Relaxed surfaces of Gd3Ni2B2N3 (I4/mmm)

Miller indices refer to the conventional cell with roughly a = 3.5 Å, c = 20.1 Å. A slab's termination, or an adsorbate's site, needn't be the most stable one. Unless it was free, the lattice is the bulk crystal's, which may come from another functional.

A (001) slab (4 B, 6 Gd, 6 N and 4 Ni atoms, net moment 14 μB), relaxed in r2SCAN with the first 9 atoms held:
20
Lattice="3.5076 0 0 0 3.5076 0 0 0 33.1636" pbc="T T F"
Ni 1.754 0 12.733
Ni 0 1.754 12.733
B 1.754 1.754 13.931
Gd 0 0 15.269
N 1.754 1.754 15.387
N 0 0 17.777
Gd 1.754 1.754 17.777
N 1.754 1.754 20.166
Gd 0 0 20.284
Gd 0 0 7.749
N 1.754 1.754 7.845
N 0 0 10.062
Gd 1.754 1.754 10.225
B 0 0 11.53
B 1.754 1.754 21.62
Ni 1.754 0 22.825
Ni 0 1.754 22.825
B 0 0 24.029
Gd 1.754 1.754 25.284
N 0 0 25.487

A (112) slab (10 B, 15 Gd, 15 N and 10 Ni atoms, net moment 35.1 μB), relaxed in r2SCAN:
50
Lattice="4.9605 0 0 0 10.387 0 0 0 26.8507" pbc="T T F"
B 0 5.458 7.918
N 0 6.855 7.998
Gd 2.48 6.795 8.057
Ni 1.202 4.096 8.744
Ni 3.759 4.096 8.744
N 2.48 9.138 8.678
Gd 0 9.184 8.674
N 0 1.115 9.142
Gd 2.48 1.213 9.16
B 0 2.511 9.499
B 2.48 4.883 10.087
N 2.48 6.312 10.441
Gd 0 6.182 10.499
Ni 1.229 3.398 11.036
Ni 3.731 3.398 11.036
N 0 8.619 10.952
Gd 2.48 8.617 11.031
N 2.48 0.572 11.519
Gd 0 0.683 11.614
B 2.48 1.985 11.91
B 0 4.278 12.526
Gd 2.48 5.558 12.835
N 0 5.711 12.875
Ni 1.234 2.825 13.425
Ni 3.726 2.825 13.425
Gd 0 8.016 13.425
N 2.48 8.02 13.426
Gd 2.48 0.09 14.017
N 0 10.325 13.975
B 0 1.37 14.324
B 2.48 3.664 14.94
Gd 0 4.966 15.239
N 2.48 5.077 15.331
Ni 1.229 2.251 15.814
Ni 3.731 2.251 15.814
Gd 2.48 7.416 15.819
N 0 7.417 15.898
N 2.48 9.724 16.411
Gd 0 9.855 16.351
B 2.48 0.765 16.764
B 0 3.137 17.349
Gd 2.48 4.44 17.696
N 0 4.533 17.706
Ni 1.202 1.553 18.106
Ni 3.759 1.553 18.106
Gd 0 6.85 18.176
N 2.48 6.899 18.173
Gd 2.48 9.245 18.792
B 0 0.19 18.933
N 0 9.181 18.856

A (110) slab (10 B, 15 Gd, 15 N and 10 Ni atoms, net moment 35.1 μB), relaxed in r2SCAN with the first 20 atoms held:
50
Lattice="4.9605 0 0 -2.4802 10.0866 0 0 0 26.5411" pbc="T T F"
Ni -1.24 5.043 11.41
Ni 1.24 5.043 11.41
Gd 0 0 12.65
N 2.48 0 12.65
N 0 2.39 12.65
Gd 2.48 2.507 12.65
B 0 3.846 12.65
B 2.48 6.241 12.65
Gd 0 7.579 12.65
N 2.48 7.697 12.65
Ni -1.24 5.043 13.891
Ni 1.24 5.043 13.891
N 0 0 15.131
Gd 2.48 0 15.131
N 2.48 2.39 15.131
Gd 0 2.507 15.131
B 2.48 3.846 15.131
B 0 6.241 15.131
Gd 2.48 7.579 15.131
N 0 7.697 15.131
N 0 2.424 7.593
N 2.48 7.66 7.597
Gd 2.48 2.482 7.731
Gd 0 7.609 7.729
N 2.48 0.001 7.772
Gd -2.48 10.085 7.757
B 0 3.777 7.94
B 2.48 6.306 7.942
Ni -1.239 5.042 8.904
Ni 1.239 5.043 8.904
N 0 0.001 10.086
N 2.48 2.369 10.112
B 2.48 3.839 10.136
B 0 6.246 10.135
N 0 7.717 10.112
Gd 0 2.522 10.231
Gd 2.48 7.565 10.23
Gd 0 10.085 10.176
Ni -1.24 5.044 16.315
Ni 1.24 5.044 16.315
N 2.48 0 17.535
Gd -2.48 10.085 17.52
N 0 2.37 17.594
Gd 2.48 2.465 17.638
B 0 3.799 17.647
B 2.48 6.287 17.645
Gd 0 7.625 17.642
N 2.48 7.716 17.59
Ni -1.24 5.044 18.661
Ni 1.24 5.044 18.661

A (114) slab (10 B, 15 Gd, 15 N and 10 Ni atoms, net moment 35.3 μB), relaxed in r2SCAN with the first 20 atoms held:
50
Lattice="4.9605 0 0 2.4802 11.2404 0 0 0 25.9799" pbc="T T F"
Ni 1.24 1.789 11.028
Ni 3.72 1.789 11.028
Gd 4.96 4.612 11.035
N 4.96 10.101 10.97
Gd 2.48 10.207 11.022
N 2.48 4.718 11.087
B 2.48 0.168 11.613
Gd 2.48 6.862 12.141
N 4.96 6.862 12.141
B 4.96 2.316 12.67
N 2.48 9.006 13.196
Gd 4.96 9.112 13.248
Ni 1.24 0.695 13.254
Ni 3.72 0.695 13.254
Gd 2.48 3.518 13.261
N 4.96 3.623 13.312
B 2.48 10.313 13.839
N 2.48 5.768 14.367
Gd 4.96 5.768 14.367
B 2.48 1.222 14.895
Gd 2.48 9.213 7.734
N 4.961 9.315 7.867
B 4.961 4.399 8.379
N 2.48 11.193 8.741
Gd 2.48 0.118 8.765
Gd 2.48 5.586 8.798
N 4.961 5.733 8.785
Ni 1.202 2.92 8.93
Ni 3.759 2.92 8.93
B 4.961 1.244 9.396
N 2.48 7.954 9.68
Gd 4.961 7.958 9.756
B 2.48 3.392 10.437
N 4.96 7.898 15.436
Gd 2.48 8.047 15.406
Ni 3.721 10.844 15.416
Ni 6.2 10.844 15.416
Gd 4.961 2.516 15.644
N 2.48 2.504 15.652
B 4.96 9.218 16.078
Gd 2.48 4.76 16.519
N 4.96 4.813 16.526
B 4.961 0.031 17.08
Ni 3.679 9.625 17.558
Ni 6.242 9.625 17.558
Gd 2.48 1.006 17.657
N 4.961 1.304 17.677
N 2.48 6.78 17.723
Gd 4.96 6.907 17.671
B 2.48 8.124 18.088

A (211) slab (14 B, 21 Gd, 21 N and 14 Ni atoms, net moment 49.3 μB), relaxed in r2SCAN with the first 25 atoms held:
70
Lattice="7.8432 0 0 2.353 10.117 0 0 0 26.1309" pbc="T T F"
Gd 6.275 7.921 11.207
Ni 2.353 5.393 11.403
B 6.275 4.199 11.496
N 6.275 2.747 11.609
Gd 6.275 0.365 11.794
N 8.628 8.099 11.979
B 8.628 6.647 12.092
Ni 4.706 5.454 12.185
Gd 0.784 2.925 12.382
N 0.784 0.426 12.576
Gd 3.137 8.043 12.771
Ni 7.059 5.515 12.967
B 3.137 4.321 13.06
N 3.137 2.869 13.173
Gd 3.137 0.486 13.358
N 5.49 8.221 13.543
Ni 1.569 5.575 13.749
B 5.49 6.769 13.656
Gd 5.49 3.047 13.946
N 5.49 0.547 14.14
Gd 7.843 8.165 14.334
Ni 3.922 5.636 14.531
B 7.843 4.443 14.624
N 7.843 2.99 14.737
Gd 7.843 0.608 14.922
Gd 2.437 2.361 7.75
N 2.536 0.053 8.042
Gd 4.817 7.843 8.093
N 4.683 2.525 8.404
Ni 8.617 5.168 8.484
B 4.554 3.918 8.592
Gd 4.745 0.132 8.779
N 7.032 7.834 8.816
Ni 3.136 5.141 9.093
B 7.069 6.423 9.076
Gd 6.987 2.678 9.242
N 6.98 0.22 9.554
Gd 9.373 7.815 9.638
Ni 5.517 5.261 9.792
B 1.61 4.052 9.899
N 1.54 2.586 9.967
Gd 1.506 0.234 10.193
N 3.927 7.991 10.3
B 3.917 6.524 10.454
Ni 7.821 5.35 10.676
Gd 3.898 2.81 10.887
N 3.938 0.306 11.01
B 2.342 6.886 15.233
N 2.352 8.344 15.167
Ni 6.29 5.69 15.26
Gd 2.386 3.179 15.582
N 2.333 0.683 15.901
Gd 4.737 8.323 15.924
Ni 8.627 5.752 16.027
B 4.692 4.547 16.165
N 4.726 3.11 16.272
Gd 4.784 0.735 16.395
N 7.098 8.502 16.599
B 6.987 7.083 16.754
Ni 3.053 5.814 16.917
Gd 6.977 3.319 17.055
N 7.099 0.761 17.216
Ni 5.382 6.011 17.467
Gd 9.348 8.348 17.466
B 1.457 4.613 17.678
N 1.403 3.246 17.841
Gd 1.348 0.856 17.996
Ni 7.712 5.877 18.137
B 4.019 7.238 18.196
N 3.735 8.563 18.248

A (114) slab (10 B, 15 Gd, 15 N and 10 Ni atoms, net moment 35 μB), relaxed in r2SCAN with the first 20 atoms held:
50
Lattice="4.9605 0 0 2.4802 11.2404 0 0 0 27.0864" pbc="T T F"
B 2.48 3.411 11.55
Ni 1.24 1.789 12.135
Ni 3.72 1.789 12.135
Gd 4.96 4.612 12.141
N 4.96 10.101 12.077
Gd 2.48 10.207 12.129
N 2.48 4.718 12.193
B 2.48 0.168 12.719
Gd 2.48 6.862 13.248
N 4.96 6.862 13.248
B 4.96 2.316 13.776
N 2.48 9.006 14.302
Ni 1.24 0.695 14.361
Ni 3.72 0.695 14.361
Gd 2.48 3.518 14.367
N 4.96 3.623 14.419
Gd 4.96 9.112 14.354
B 2.48 10.313 14.945
N 2.48 5.768 15.473
Gd 4.96 5.768 15.473
Gd 4.961 7.062 7.719
N 2.48 6.999 7.881
Gd 2.48 9.048 8.88
N 4.96 9 8.853
B 4.961 4.408 9.463
Gd 2.48 5.702 9.733
N 4.961 5.799 9.763
N 2.48 11.232 9.843
Gd 2.48 0.075 9.883
Ni 1.21 2.946 10.034
Ni 3.751 2.946 10.034
B 4.961 1.271 10.49
N 2.48 7.996 10.992
Gd 4.961 7.959 11.053
B 2.48 1.258 16.016
N 4.96 7.869 16.537
Gd 2.48 8.025 16.512
Ni 3.743 10.863 16.548
Ni 6.178 10.863 16.548
N 2.481 2.565 16.616
Gd 4.961 2.42 16.715
B 4.96 9.185 17.195
Gd 2.48 4.697 17.615
N 4.961 4.741 17.651
B 2.48 10.939 17.99
Ni 3.713 9.621 18.698
Ni 6.208 9.621 18.698
N 2.48 6.797 18.817
Gd 4.961 6.853 18.763
B 2.48 8.146 19.178
